Relaxed surfaces of In4Sb3As (P-43m)

Miller indices refer to the conventional cell with roughly a = 6.5 Å. A slab's termination, or an adsorbate's site, needn't be the most stable one. Unless it was free, the lattice is the bulk crystal's, which may come from another functional.

A (110) slab (3 As, 12 In and 9 Sb atoms), relaxed in r2SCAN+rVV10 with the first 8 atoms held:
24
Lattice="6.337 0 0 0 8.9619 0 0 0 25.6203" pbc="T T F"
As 0 0 11.651
In 4.808 2.163 11.651
Sb 0 4.481 11.651
In 4.808 6.799 11.651
In 1.529 0 13.814
Sb 3.169 2.24 13.891
Sb 3.169 6.721 13.891
In 1.529 4.481 13.969
Sb 0.289 0 6.73
As 0.203 4.481 6.937
In 5.24 2.292 7.55
In 5.24 6.67 7.55
In 1.503 4.481 9.257
In 1.405 0 9.351
Sb 3.139 2.21 9.38
Sb 3.139 6.751 9.38
Sb 6.304 0 16.148
As 6.265 4.481 16.099
In 4.704 2.321 16.29
In 4.704 6.641 16.29
In 2.101 0 17.938
In 1.863 4.481 17.854
Sb 3.366 2.326 18.798
Sb 3.366 6.635 18.798

A (110) slab (5 As, 20 In and 15 Sb atoms), relaxed in r2SCAN+rVV10 with the first 16 atoms held:
40
Lattice="6.337 0 0 0 8.9619 0 0 0 34.5822" pbc="T T F"
In 1.529 0 13.814
Sb 3.169 2.24 13.891
Sb 3.169 6.721 13.891
In 1.529 4.481 13.969
Sb 0 0 16.132
In 4.808 2.318 16.132
As 0 4.481 16.132
In 4.808 6.644 16.132
In 1.529 4.481 18.295
Sb 3.169 2.24 18.372
Sb 3.169 6.721 18.372
In 1.529 0 18.45
As 0 0 20.613
In 4.808 2.163 20.613
Sb 0 4.481 20.613
In 4.808 6.799 20.613
Sb 0.313 0 6.675
As 0.227 4.481 6.878
In 5.269 2.292 7.502
In 5.269 6.669 7.502
In 1.539 4.481 9.19
In 1.432 0 9.292
Sb 3.166 2.208 9.33
Sb 3.166 6.754 9.33
As 0.025 0 11.589
In 4.807 2.164 11.619
Sb 0.046 4.481 11.587
In 4.807 6.798 11.619
In 1.521 0 22.793
In 1.588 4.481 22.909
Sb 3.233 2.217 22.953
Sb 3.233 6.745 22.953
As 6.332 4.481 25.068
Sb 0.02 0 25.169
In 4.778 2.329 25.343
In 4.778 6.632 25.343
In 1.916 4.481 26.842
In 2.17 0 26.945
Sb 3.407 2.335 27.829
Sb 3.407 6.627 27.829
